Relaxed point defects in Ga7AlAs8 (F-43m)

Each is one defect in a periodic cell, named by the atoms that it adds and removes. Nearby atoms may have rearranged, and its site needn't be the most stable one. Unless it was free, the lattice is the bulk crystal's, which may come from another functional.

Pb in place of one As atom (Al4As31Ga28Pb, charge +1, atomic moments summing to 1.2 μB), relaxed in r2SCAN:
64
Lattice="0 11.3375 0 -11.3375 0 0 0 0 11.3375" pbc="T T T"
Ga -8.483 2.855 0.009
Ga -5.688 5.651 0.009
Al -0.023 5.659 0.014
Al -5.681 11.315 0.014
Ga -11.192 0.148 0.09
Ga -2.946 8.394 0.108
As -7.086 1.416 1.417
As -1.435 1.435 1.439
As -9.922 4.252 1.417
As -4.259 4.25 1.425
As -7.089 7.08 1.426
As -9.905 9.904 1.439
As -1.431 7.047 1.457
As -4.292 9.91 1.457
Ga -8.491 0.018 2.847
Ga -11.321 2.847 2.847
Ga -5.673 2.836 2.833
Ga -8.503 5.665 2.834
Ga -0.017 8.494 2.837
Ga -2.844 11.323 2.838
Ga -2.845 5.657 2.854
Ga -5.682 8.495 2.854
As -4.255 1.418 4.249
As -1.426 4.251 4.25
As -9.921 7.084 4.249
As -1.421 9.918 4.249
As -9.926 1.413 4.256
As -7.09 4.249 4.253
As -4.269 7.071 4.261
As -7.087 9.914 4.25
Ga -2.843 2.856 5.648
Ga -8.482 8.497 5.647
Ga -2.839 8.499 5.645
Ga -5.68 0.013 5.653
Ga -8.503 2.837 5.661
Ga -11.326 5.658 5.652
Al -5.679 5.661 5.675
Al -0.008 11.33 5.655
As -1.397 1.465 7.037
As -9.873 9.942 7.038
As -7.084 1.42 7.081
As -9.919 4.256 7.082
As -4.254 4.252 7.086
As -7.087 7.086 7.086
As -1.436 7.065 7.068
As -4.273 9.902 7.069
Ga -2.929 0.156 8.353
Ga -11.183 8.41 8.353
Ga -8.486 0.001 8.502
Ga -5.678 2.848 8.491
Ga -0.001 2.853 8.502
Ga -8.489 5.66 8.491
Ga -2.844 5.662 8.516
Ga -5.676 8.495 8.517
As -4.281 1.428 9.944
As -9.877 1.463 9.901
As -7.087 4.251 9.928
As -1.42 4.251 9.921
As -4.295 7.043 9.93
As -9.91 7.057 9.942
As -7.089 9.918 9.92
Pb -1.45 9.89 9.945
Ga -2.839 2.85 11.336
Ga -8.489 8.499 11.336

Pb in place of one As atom (Al4As31Ga28Pb, charge +2, atomic moments summing to 0.6 μB), relaxed in r2SCAN:
64
Lattice="0 11.3375 0 -11.3375 0 0 0 0 11.3375" pbc="T T T"
Ga -8.478 2.856 0.006
Ga -5.691 5.642 0.008
Al -0.024 5.653 0.007
Al -5.681 11.31 0.007
Ga -11.132 0.199 0.116
Ga -2.964 8.37 0.132
As -7.089 1.41 1.407
As -1.454 1.411 1.416
As -9.924 4.245 1.408
As -4.261 4.247 1.426
As -7.084 7.071 1.426
As -9.921 9.878 1.416
As -1.43 7.033 1.455
As -4.301 9.903 1.455
Ga -8.488 0.024 2.841
Ga -11.308 2.845 2.842
Ga -5.674 2.833 2.829
Ga -8.503 5.662 2.83
Ga -0.033 8.486 2.837
Ga -2.848 11.3 2.837
Ga -2.849 5.655 2.855
Ga -5.679 8.485 2.855
As -9.932 1.401 4.247
As -4.249 1.411 4.238
As -7.092 4.244 4.244
As -1.429 4.249 4.243
As -9.924 7.085 4.239
As -7.084 9.906 4.243
As -1.422 9.911 4.249
As -4.263 7.07 4.265
Ga -8.502 2.834 5.648
Ga -2.843 2.855 5.638
Ga -8.478 8.492 5.636
Ga -5.672 0.022 5.653
Ga -11.313 5.662 5.653
Al -5.676 5.659 5.668
Ga -2.834 8.5 5.652
Al -0.011 11.322 5.651
As -1.389 1.472 7.025
As -9.861 9.945 7.025
As -7.082 1.423 7.071
As -9.912 4.254 7.074
As -4.248 4.252 7.075
As -7.082 7.087 7.075
As -1.432 7.077 7.086
As -4.258 9.902 7.084
Ga -2.923 0.207 8.359
Ga -11.124 8.409 8.36
Ga -5.676 2.855 8.476
Ga -0.003 2.866 8.49
Ga -8.475 5.657 8.477
Ga -2.843 5.66 8.515
Ga -5.674 8.492 8.514
Ga -8.467 11.331 8.489
As -4.295 1.439 9.942
As -9.874 1.459 9.871
As -7.086 4.245 9.916
As -1.42 4.249 9.914
As -9.893 7.039 9.943
As -4.3 7.036 9.924
Pb -1.489 9.845 9.916
As -7.086 9.914 9.915
Ga -2.845 2.861 11.327
Ga -8.47 8.488 11.328

Pb in place of one As atom (Al8As63Ga56Pb, charge -1), relaxed in r2SCAN:
128
Lattice="-11.3375 0 11.3375 0 11.3375 11.3375 -11.3375 11.3375 0" pbc="T T T"
As -1.416 1.418 1.419
As -4.255 4.251 1.419
As -7.087 7.082 1.42
As -9.92 9.921 1.418
Ga -2.825 5.653 2.85
Ga -11.34 8.505 2.838
Ga -5.682 8.509 2.85
Ga -14.17 11.332 2.837
As -9.916 7.084 4.25
As -9.92 12.756 4.25
As -4.25 1.417 4.253
As -1.414 4.25 4.252
As -7.078 4.256 4.254
As -4.251 7.083 4.251
As -12.75 9.922 4.26
As -7.084 9.924 4.252
Ga -2.826 2.849 5.658
Al -5.664 5.676 5.672
Ga -14.168 8.505 5.681
Ga -8.486 8.51 5.655
Al -11.337 11.344 5.676
Ga -8.502 14.173 5.669
As -9.891 9.912 7.044
As -7.084 1.418 7.083
As -9.917 4.25 7.081
As -4.255 4.253 7.081
As -12.74 7.05 7.054
As -7.085 7.083 7.085
As -1.416 7.084 7.086
As -15.617 9.934 7.058
As -4.253 9.922 7.085
As -12.765 12.783 7.055
As -7.085 12.754 7.089
As -9.922 15.591 7.086
Ga -11.265 8.438 8.434
Ga -14.236 11.407 8.443
Ga -11.338 2.838 8.503
Ga -5.681 2.85 8.509
Ga -14.168 5.677 8.506
Ga -8.485 5.651 8.51
Ga -16.995 8.506 8.506
Ga -5.672 8.505 8.504
Ga -19.837 11.333 8.503
Ga -8.513 11.331 8.502
Ga -11.339 14.161 8.504
Ga -14.17 16.999 8.504
As -9.918 1.418 9.92
As -7.084 4.25 9.925
As -12.75 4.255 9.924
As -15.619 7.053 9.934
As -9.885 7.051 9.905
As -4.251 7.084 9.92
As -18.417 9.923 9.925
Pb -12.749 9.915 9.919
As -7.085 9.922 9.923
As -1.416 9.919 9.921
As -15.622 12.788 9.91
As -9.886 12.785 9.93
As -4.251 12.756 9.919
As -12.752 15.586 9.924
As -7.085 15.587 9.917
As -9.918 18.422 9.92
Ga -11.337 0.002 11.338
Ga -14.17 2.838 11.336
Ga -8.505 2.839 11.343
Al -11.341 5.689 11.332
Ga -5.671 5.67 11.342
Ga -19.837 8.504 11.335
Ga -8.514 8.504 11.334
Ga -2.836 8.504 11.341
Al -16.999 11.344 11.337
Al -5.673 11.343 11.335
Ga -14.172 14.163 11.338
Ga -8.489 14.187 11.332
Al -11.34 17.009 11.335
Ga -5.685 16.991 11.329
Ga -14.239 8.444 11.406
Ga -11.274 11.408 11.403
As -9.93 4.26 12.745
As -9.924 15.591 12.749
As -12.77 7.054 12.785
As -7.089 7.088 12.755
As -15.632 9.913 12.785
As -9.893 9.933 12.781
As -4.258 9.924 12.75
As -18.425 12.755 12.753
As -12.744 12.786 12.79
As -7.087 12.754 12.756
As -15.591 15.59 12.756
As -12.755 18.421 12.756
Ga -11.331 2.84 14.171
Ga -8.506 5.666 14.171
Ga -11.343 8.507 14.158
Ga -19.838 11.342 14.174
Ga -14.172 11.332 14.162
Ga -8.488 11.326 14.186
Ga -17.01 14.173 14.175
Ga -11.342 14.188 14.186
Ga -5.668 14.167 14.171
Ga -14.176 17.007 14.176
Ga -8.506 17.002 14.169
Ga -17.005 19.838 14.173
As -9.922 7.091 15.585
As -12.752 9.923 15.591
As -7.084 9.917 15.59
As -15.586 12.754 15.589
As -9.916 12.756 15.586
As -18.421 15.594 15.594
As -12.758 15.587 15.59
As -15.587 18.426 15.593
Ga -11.334 5.67 17.002
Ga -14.17 8.504 17.002
Ga -8.502 8.502 17.006
Ga -17.007 11.343 17.005
Al -11.338 11.345 17
Ga -5.681 11.328 16.992
Ga -14.176 14.176 17.008
Ga -8.501 14.17 17.003
Al -17.007 17.014 17.008
Ga -11.344 16.99 16.988
As -9.924 9.925 18.416
As -12.755 12.755 18.422
As -15.59 15.597 18.422
As -18.421 18.427 18.426
Ga -14.171 11.339 19.841
Ga -17.003 14.176 19.836
Ga -19.837 17.006 19.837
Ga -22.67 19.841 19.838

Pb in place of one As atom (Al8As63Ga56Pb, atomic moments summing to 0.6 μB), loosely relaxed in r2SCAN:
128
Lattice="-11.3375 0 11.3375 0 11.3375 11.3375 -11.3375 11.3375 0" pbc="T T T"
As -1.419 1.416 1.42
As -4.256 4.248 1.416
As -7.09 7.083 1.412
As -9.925 9.92 1.417
Ga -5.675 8.493 2.836
Ga -11.336 14.169 2.837
Ga -2.835 5.642 2.854
As -4.251 7.084 4.249
As -4.254 1.416 4.253
As -1.413 4.25 4.251
As -7.086 4.25 4.253
As -9.929 7.089 4.253
As -12.753 9.927 4.259
As -7.087 9.929 4.251
As -9.919 12.753 4.255
Ga -2.839 2.856 5.651
Al -5.677 5.676 5.664
Ga -14.179 8.517 5.672
Ga -8.501 8.496 5.666
Al -11.352 11.35 5.672
Ga -8.503 14.174 5.669
As -12.768 12.798 7.049
As -7.089 1.415 7.084
As -9.925 4.249 7.086
As -4.265 4.262 7.074
As -12.773 7.047 7.055
As -7.091 7.087 7.091
As -1.419 7.082 7.085
As -15.629 9.931 7.052
As -9.923 9.93 7.089
As -4.252 9.919 7.085
As -7.084 12.754 7.085
As -9.922 15.592 7.085
Ga -11.252 8.345 8.426
Ga -14.263 11.423 8.408
Ga -5.689 2.855 8.497
Ga -8.485 5.642 8.504
Ga -5.669 8.504 8.507
Ga -8.497 11.343 8.519
Ga -2.834 11.338 8.505
Ga -11.342 14.171 8.504
Ga -14.175 16.998 8.501
As -9.921 1.415 9.92
As -12.751 4.249 9.927
As -7.087 4.25 9.929
As -15.634 7.038 9.903
As -9.877 7.046 9.939
As -4.251 7.084 9.92
As -18.423 9.925 9.924
As -7.08 9.921 9.927
As -1.418 9.917 9.921
Pb -12.774 9.96 9.921
As -15.626 12.796 9.906
As -9.877 12.803 9.931
As -4.252 12.754 9.92
As -12.754 15.59 9.923
As -7.087 15.586 9.914
As -9.921 18.422 9.919
Al -11.336 5.657 11.344
Ga -5.669 5.67 11.341
Ga -8.496 8.513 11.35
Ga -2.838 8.504 11.342
Al -17.005 11.346 11.324
Al -5.669 11.344 11.339
Ga -0.004 11.339 11.337
Ga -19.843 14.169 11.341
Ga -14.171 14.168 11.335
Ga -8.483 14.196 11.345
Ga -2.835 14.168 11.337
Al -11.342 17.012 11.335
Ga -5.691 16.98 11.334
Ga -14.248 8.339 11.404
Ga -11.238 11.419 11.416
As -15.594 9.918 12.748
As -9.92 4.245 12.757
As -12.746 7.038 12.796
As -7.083 7.083 12.761
As -9.882 9.932 12.791
As -4.259 9.923 12.753
As -18.421 12.752 12.754
As -12.74 12.794 12.788
As -7.086 12.753 12.757
As -15.59 15.589 12.756
As -9.923 15.603 12.753
As -12.758 18.421 12.757
Ga -11.336 8.512 14.168
Ga -19.846 11.343 14.168
Ga -14.157 11.333 14.163
Ga -8.483 11.329 14.191
Ga -2.838 11.334 14.174
Ga -17.01 14.173 14.174
Ga -11.332 14.193 14.188
Ga -5.67 14.163 14.172
Ga -19.841 17.001 14.173
Ga -14.176 17.008 14.177
Ga -8.506 17.003 14.175
Ga -17.004 19.841 14.177
Ga -11.348 19.845 14.173
As -9.921 7.087 15.585
As -12.752 9.92 15.592
As -7.086 9.917 15.59
As -15.585 12.75 15.58
As -9.919 12.754 15.588
As -18.421 15.591 15.594
As -12.762 15.587 15.59
As -15.588 18.425 15.594
Ga -11.337 5.67 17.002
Ga -14.17 8.502 17.003
Ga -8.504 8.503 17.004
Ga -17.001 11.341 17.007
Al -11.339 11.342 17.002
Ga -5.689 11.328 16.988
Ga -14.174 14.168 17.006
Ga -8.506 14.164 17.004
Al -17.008 17.013 17.006
Ga -11.341 16.983 16.99
As -9.927 9.923 18.415
As -12.756 12.752 18.422
As -15.599 15.582 18.411
As -18.427 18.424 18.421
Ga -11.335 8.503 19.837
Ga -8.506 11.333 19.837
Ga -17.003 14.172 19.84
Ga -11.343 14.167 19.842
Ga -19.839 17.008 19.837
Ga -14.177 16.98 19.839
Ga -17.013 19.85 19.835
Ga -19.844 19.843 22.67
